Relaxed structures from a DFT study of InMe3 adsorbed on α-cristobalite SiO2(101) with 4.9 single silanols per nm²

They can include metastable forms and reference structures, such as a clean host or a free molecule. Learned potentials proposed many of the starting structures, and made any amorphous part.

A slab (C3H25InO64Si32), relaxed in r2SCAN+rVV10 with the first 40 atoms held:
125
Lattice="12.8567 0 0 -2.0524 12.6918 0 0 0 29" pbc="T T F"
H 7.08 2.814 5
H 3.353 5.987 5
H -0.375 9.16 5
H 8.755 12.333 5
H 1.73 0.184 5.474
H 10.859 3.357 5.474
H 7.132 6.53 5.474
H 3.405 9.703 5.474
O 5.86 1.102 6.332
O 2.133 4.275 6.332
O 11.262 7.448 6.332
O 7.535 10.621 6.332
Si 6.589 2.542 6.355
Si 2.862 5.715 6.355
Si -0.866 8.888 6.355
Si 8.264 12.061 6.355
Si 2.254 0.294 6.843
O 9.267 0.518 6.773
Si 11.383 3.467 6.843
O 5.539 3.691 6.773
Si 7.656 6.64 6.843
O 1.812 6.864 6.773
Si 3.929 9.813 6.843
O 10.941 10.037 6.773
O 0 2.816 6.898
O 9.129 5.989 6.898
O 5.402 9.162 6.898
O 1.675 12.335 6.898
Si 5.232 0.017 7.345
O 2.383 1.84 7.29
Si 1.505 3.19 7.345
O 11.512 5.013 7.29
Si 10.634 6.363 7.345
O 7.785 8.186 7.29
Si 6.907 9.536 7.345
O 4.058 11.358 7.29
O 7.806 2.577 7.414
O 4.078 5.75 7.414
O 0.351 8.923 7.414
O 9.48 12.096 7.414
Si 9.101 1.717 7.849
Si 5.38 4.893 7.847
Si 1.65 8.061 7.85
Si 10.782 11.241 7.85
O 10.407 2.669 7.865
O 6.679 5.852 7.862
O 2.949 9.022 7.864
O -0.772 12.194 7.863
O 5.232 0.65 8.83
O 1.546 3.821 8.828
O 10.644 7.002 8.829
O 6.934 10.179 8.825
O 8.865 1.125 9.332
O 5.212 4.311 9.342
O 1.461 7.454 9.335
O 10.611 10.683 9.356
O 0.043 2.206 10.242
O 5.44 8.547 10.23
Si 4.595 0.464 10.297
Si 0.87 3.596 10.273
O 9.227 5.358 10.297
Si 10.006 6.777 10.293
Si 6.256 9.943 10.265
O 1.756 11.738 10.345
O 3.6 1.683 10.635
O -0.128 4.825 10.583
O 9.008 7.999 10.64
O 5.253 11.164 10.6
Si 9.398 1.326 10.847
Si 5.714 4.554 10.863
Si 1.955 7.669 10.862
Si 11.077 10.919 10.888
O 10.865 0.676 10.998
O 7.167 3.909 11.122
O 3.429 7.062 11.102
O 9.546 2.892 11.204
O 5.849 6.127 11.199
O 2.071 9.25 11.178
O -0.319 10.28 11.157
Si 12.374 1.141 11.345
O -1.649 12.482 11.272
O 5.783 0.489 11.395
O 2.014 3.596 11.416
Si 8.718 4.268 11.391
O 11.185 6.8 11.401
Si 4.968 7.469 11.351
O 7.401 9.929 11.407
Si 1.238 10.609 11.376
Si 5.03 12.286 11.748
O 8.375 0.56 11.845
Si 3.381 2.818 11.781
O 4.639 3.833 11.826
Si -0.36 5.921 11.756
O 0.916 6.917 11.843
Si 8.762 9.136 11.772
O 10.01 10.162 11.833
O 12.498 1.877 12.787
O 5.17 8.123 12.829
O 8.917 4.851 12.89
O 1.463 11.126 12.922
O 3.166 2.164 13.248
H 9.825 4.914 13.212
O -0.692 5.166 13.156
H 6.042 8.008 13.228
O 8.468 8.488 13.232
H 2.385 11.247 13.201
O 4.627 11.576 13.159
H -0.343 4.272 13.267
H -1.127 8.75 13.347
H 5.071 10.757 13.401
H -0.035 1.341 13.528
H 9.2 8.057 13.683
H 3.948 1.946 13.759
H 1.507 0.418 14.141
H 10.816 12.102 14.171
C -0.803 8.719 14.388
H -0.146 7.861 14.531
C -1.132 12.383 14.707
In 0.136 10.612 14.925
H 11.173 8.59 15.024
H 0.652 0.12 15.674
H 2.66 9.921 15.764
H 2.484 11.681 15.906
C 1.983 10.724 16.063
H 1.796 10.62 17.133

A slab (C3H25InO64Si32), relaxed in r2SCAN+rVV10 with the first 40 atoms held:
125
Lattice="12.8567 0 0 -2.0524 12.6918 0 0 0 29" pbc="T T F"
H 7.08 2.814 5
H 3.353 5.987 5
H -0.375 9.16 5
H 8.755 12.333 5
H 1.73 0.184 5.474
H 10.859 3.357 5.474
H 7.132 6.53 5.474
H 3.405 9.703 5.474
O 5.86 1.102 6.332
O 2.133 4.275 6.332
O 11.262 7.448 6.332
O 7.535 10.621 6.332
Si 6.589 2.542 6.355
Si 2.862 5.715 6.355
Si -0.866 8.888 6.355
Si 8.264 12.061 6.355
Si 2.254 0.294 6.843
O 9.267 0.518 6.773
Si 11.383 3.467 6.843
O 5.539 3.691 6.773
Si 7.656 6.64 6.843
O 1.812 6.864 6.773
Si 3.929 9.813 6.843
O 10.941 10.037 6.773
O 0 2.816 6.898
O 9.129 5.989 6.898
O 5.402 9.162 6.898
O 1.675 12.335 6.898
Si 5.232 0.017 7.345
O 2.383 1.84 7.29
Si 1.505 3.19 7.345
O 11.512 5.013 7.29
Si 10.634 6.363 7.345
O 7.785 8.186 7.29
Si 6.907 9.536 7.345
O 4.058 11.358 7.29
O 7.806 2.577 7.414
O 4.078 5.75 7.414
O 0.351 8.923 7.414
O 9.48 12.096 7.414
Si 9.108 1.72 7.848
Si 10.775 11.236 7.849
O 10.407 2.679 7.862
Si 5.377 4.888 7.85
O 6.676 5.85 7.864
Si 1.652 8.068 7.851
O 2.956 9.021 7.864
O -0.775 12.188 7.864
O 5.272 0.647 8.828
O 1.515 3.831 8.828
O 10.661 7.01 8.823
O 6.905 10.169 8.83
O 8.943 1.138 9.343
O 5.191 4.281 9.336
O 10.536 10.645 9.331
O 1.48 7.509 9.357
O 9.169 5.375 10.226
O 1.717 11.725 10.245
Si 4.596 0.424 10.273
O 0.099 2.184 10.291
Si 0.875 3.603 10.29
Si 9.981 6.774 10.262
O 5.48 8.567 10.346
Si 6.268 9.985 10.296
O 3.597 1.653 10.582
O -0.126 4.823 10.639
O 8.975 7.992 10.597
O 5.273 11.205 10.634
Si 11.07 10.845 10.846
Si 9.442 1.384 10.864
Si 5.682 4.498 10.863
Si 1.943 7.744 10.89
O -0.321 10.194 10.993
O 10.895 0.743 11.131
O 7.156 3.896 11.11
O 9.574 2.958 11.198
O 5.794 6.079 11.178
O 3.406 7.109 11.159
O -1.637 12.41 11.204
O 2.072 9.306 11.274
Si 1.187 10.659 11.345
O 5.741 0.426 11.416
Si 12.448 1.097 11.391
O 2.054 3.629 11.399
Si 8.697 4.302 11.351
O 11.128 6.765 11.402
Si 4.962 7.439 11.378
O 7.455 10.009 11.394
Si 8.754 9.113 11.746
O 8.366 0.661 11.827
Si 3.365 2.749 11.754
O 4.642 3.742 11.842
Si -0.374 5.961 11.768
O 0.878 6.983 11.835
O 10.047 10.079 11.844
Si 5.056 12.338 11.781
O 8.906 4.959 12.827
O 1.306 11.395 12.788
O -0.193 1.686 12.885
O 5.189 7.958 12.922
H 0.719 1.729 13.202
O 3.026 1.991 13.152
H 9.788 4.867 13.209
O -0.688 5.312 13.224
H 6.112 8.09 13.197
O 8.354 8.399 13.157
O 4.841 11.682 13.246
H 3.385 1.103 13.27
H 2.636 5.56 13.348
H 8.79 7.573 13.389
H 1.623 10.853 13.529
H 0.008 4.805 13.652
H 5.621 11.495 13.772
H 3.16 9.925 14.122
H 1.67 8.909 14.156
C 2.968 5.532 14.387
H 3.65 4.692 14.521
C 2.575 9.2 14.693
In 3.861 7.445 14.928
H 2.095 5.373 15.027
H 2.302 9.636 15.656
H 6.392 6.807 15.797
H 6.184 8.565 15.907
C 5.698 7.602 16.077
H 5.504 7.513 17.147

A slab (C3H25InO64Si32), relaxed in r2SCAN+rVV10 with the first 40 atoms held:
125
Lattice="12.8567 0 0 -2.0524 12.6918 0 0 0 29" pbc="T T F"
H 7.08 2.814 5
H 3.353 5.987 5
H -0.375 9.16 5
H 8.755 12.333 5
H 1.73 0.184 5.474
H 10.859 3.357 5.474
H 7.132 6.53 5.474
H 3.405 9.703 5.474
O 5.86 1.102 6.332
O 2.133 4.275 6.332
O 11.262 7.448 6.332
O 7.535 10.621 6.332
Si 6.589 2.542 6.355
Si 2.862 5.715 6.355
Si -0.866 8.888 6.355
Si 8.264 12.061 6.355
Si 2.254 0.294 6.843
O 9.267 0.518 6.773
Si 11.383 3.467 6.843
O 5.539 3.691 6.773
Si 7.656 6.64 6.843
O 1.812 6.864 6.773
Si 3.929 9.813 6.843
O 10.941 10.037 6.773
O 0 2.816 6.898
O 9.129 5.989 6.898
O 5.402 9.162 6.898
O 1.675 12.335 6.898
Si 5.232 0.017 7.345
O 2.383 1.84 7.29
Si 1.505 3.19 7.345
O 11.512 5.013 7.29
Si 10.634 6.363 7.345
O 7.785 8.186 7.29
Si 6.907 9.536 7.345
O 4.058 11.358 7.29
O 7.806 2.577 7.414
O 4.078 5.75 7.414
O 0.351 8.923 7.414
O 9.48 12.096 7.414
Si 9.108 1.72 7.848
Si 10.775 11.236 7.849
O 10.407 2.679 7.862
Si 5.377 4.888 7.85
O 6.676 5.849 7.864
Si 1.652 8.068 7.851
O 2.955 9.021 7.864
O -0.775 12.188 7.864
O 5.272 0.647 8.829
O 1.515 3.831 8.828
O 10.661 7.01 8.823
O 6.905 10.17 8.83
O 8.943 1.138 9.343
O 5.19 4.281 9.335
O 10.536 10.645 9.331
O 1.48 7.509 9.357
O 9.171 5.373 10.227
O 1.718 11.724 10.246
Si 4.597 0.423 10.273
O 0.1 2.183 10.292
Si 0.876 3.603 10.29
Si 9.982 6.773 10.262
O 5.482 8.566 10.343
Si 6.268 9.984 10.296
O 3.598 1.652 10.583
O -0.125 4.822 10.639
O 8.976 7.991 10.598
O 5.273 11.204 10.634
Si 11.071 10.844 10.846
Si 9.442 1.383 10.864
Si 5.683 4.498 10.863
Si 1.944 7.743 10.89
O -0.32 10.192 10.992
O 10.896 0.742 11.129
O 7.157 3.895 11.108
O 9.575 2.957 11.199
O 5.795 6.079 11.178
O 3.408 7.109 11.158
O -1.637 12.409 11.205
O 2.072 9.305 11.274
Si 1.187 10.658 11.345
O 5.742 0.426 11.416
Si 12.449 1.096 11.391
O 2.055 3.63 11.399
Si 8.697 4.301 11.351
O 11.13 6.764 11.401
Si 4.963 7.439 11.376
O 7.456 10.009 11.393
Si 8.754 9.113 11.746
O 8.368 0.66 11.826
Si 3.365 2.749 11.754
O 4.643 3.741 11.841
Si -0.373 5.96 11.768
O 0.88 6.981 11.835
O 10.048 10.078 11.844
Si 5.056 12.338 11.781
O 8.904 4.958 12.828
O 1.304 11.392 12.789
O -0.194 1.685 12.886
O 5.193 7.961 12.919
H 0.718 1.727 13.203
O 3.026 1.992 13.153
H 9.785 4.863 13.211
O -0.687 5.311 13.224
H 6.115 8.092 13.193
O 8.352 8.401 13.157
O 4.84 11.683 13.246
H 3.388 1.106 13.273
H 2.655 5.557 13.352
H 8.788 7.575 13.392
H 1.621 10.85 13.53
H 0.008 4.803 13.652
H 5.619 11.483 13.768
H 3.157 9.929 14.129
H 1.673 8.903 14.153
C 2.988 5.532 14.391
H 3.674 4.696 14.524
C 2.575 9.198 14.695
In 3.871 7.45 14.928
H 2.115 5.369 15.03
H 2.295 9.628 15.658
H 6.411 6.831 15.783
H 6.19 8.587 15.898
C 5.713 7.62 16.068
H 5.525 7.527 17.139

A slab (C3H25InO64Si32), relaxed in r2SCAN+rVV10 with the first 40 atoms held:
125
Lattice="12.8567 0 0 -2.0524 12.6918 0 0 0 29" pbc="T T F"
H 7.08 2.814 5
H 3.353 5.987 5
H -0.375 9.16 5
H 8.755 12.333 5
H 1.73 0.184 5.474
H 10.859 3.357 5.474
H 7.132 6.53 5.474
H 3.405 9.703 5.474
O 5.86 1.102 6.332
O 2.133 4.275 6.332
O 11.262 7.448 6.332
O 7.535 10.621 6.332
Si 6.589 2.542 6.355
Si 2.862 5.715 6.355
Si -0.866 8.888 6.355
Si 8.264 12.061 6.355
Si 2.254 0.294 6.843
O 9.267 0.518 6.773
Si 11.383 3.467 6.843
O 5.539 3.691 6.773
Si 7.656 6.64 6.843
O 1.812 6.864 6.773
Si 3.929 9.813 6.843
O 10.941 10.037 6.773
O 0 2.816 6.898
O 9.129 5.989 6.898
O 5.402 9.162 6.898
O 1.675 12.335 6.898
Si 5.232 0.017 7.345
O 2.383 1.84 7.29
Si 1.505 3.19 7.345
O 11.512 5.013 7.29
Si 10.634 6.363 7.345
O 7.785 8.186 7.29
Si 6.907 9.536 7.345
O 4.058 11.358 7.29
O 7.806 2.577 7.414
O 4.078 5.75 7.414
O 0.351 8.923 7.414
O 9.48 12.096 7.414
Si 5.373 4.89 7.849
Si 1.654 8.066 7.848
Si 9.107 1.722 7.851
O 10.41 2.675 7.864
O 6.679 5.842 7.864
O 2.952 9.025 7.862
Si 10.779 11.234 7.85
O -0.778 12.195 7.864
O 5.259 0.663 8.823
O 1.503 3.824 8.83
O 10.674 6.994 8.828
O 6.917 10.177 8.828
O 5.134 4.299 9.331
O 1.488 7.484 9.343
O 10.592 10.627 9.336
O 8.935 1.163 9.357
O 9.172 5.38 10.245
O 1.715 11.721 10.226
Si 4.579 0.428 10.262
O 0.078 2.222 10.346
Si 0.866 3.64 10.296
Si 9.999 6.771 10.273
O 5.501 8.53 10.292
Si 6.278 9.95 10.29
O 3.574 1.647 10.597
O -0.129 4.86 10.634
O 9 8 10.582
O 5.277 11.17 10.639
Si 5.668 4.5 10.846
Si 9.399 1.399 10.89
Si 1.987 7.731 10.864
Si 11.084 10.845 10.864
O 7.134 3.848 10.993
O 3.441 7.09 11.13
O -0.298 10.242 11.11
O 10.861 0.764 11.16
O 5.817 6.065 11.204
O 2.12 9.304 11.198
O -1.66 12.426 11.178
O 9.527 2.961 11.274
Si 8.642 4.314 11.345
O 5.726 0.419 11.402
Si 12.417 1.094 11.378
O 2.054 3.664 11.393
O 11.144 6.772 11.415
Si 4.994 7.443 11.391
O 7.456 9.976 11.399
Si 1.242 10.648 11.351
Si 3.352 2.768 11.746
O 8.333 0.638 11.835
O 4.645 3.733 11.844
Si -0.346 5.993 11.781
O 0.912 7.008 11.827
Si 8.767 9.096 11.754
O 10.044 10.089 11.842
Si 5.029 12.308 11.768
O 8.76 5.049 12.788
O 1.452 11.305 12.827
O -0.21 1.614 12.922
O 5.208 8.032 12.886
H 0.712 1.747 13.196
O 2.951 2.054 13.156
O -0.56 5.338 13.246
H 6.12 8.074 13.203
O 8.428 8.339 13.153
H 2.334 11.212 13.209
O 4.715 11.657 13.223
H 8.787 7.45 13.271
H 3.387 1.229 13.39
H 8.045 11.914 13.353
H 9.078 4.508 13.529
H 5.41 11.148 13.65
H 0.219 5.152 13.773
H 10.616 3.587 14.123
H 9.128 2.567 14.151
C 8.379 11.885 14.391
H 9.064 11.048 14.522
C 10.031 2.861 14.692
In 11.32 1.108 14.931
H 7.507 11.723 15.031
H 9.753 3.295 15.653
H 0.987 0.471 15.825
H 0.789 2.232 15.898
C 0.297 1.275 16.085
H 0.097 1.21 17.155

The free adsorbate (C3H9In), relaxed in r2SCAN+rVV10:
13
C3H9In
In 0.005 -0.008 -0.001
C -0.753 -1.934 -0.647
H -1.712 -2.138 -0.167
H -0.064 -2.744 -0.413
H -0.926 -1.921 -1.725
C -1.164 1.784 -0.361
H -1.295 2.343 0.567
H -2.144 1.555 -0.776
H -0.633 2.433 -1.06
C 1.922 0.143 1.003
H 1.788 -0.064 2.067
H 2.627 -0.589 0.609
H 2.348 1.141 0.905
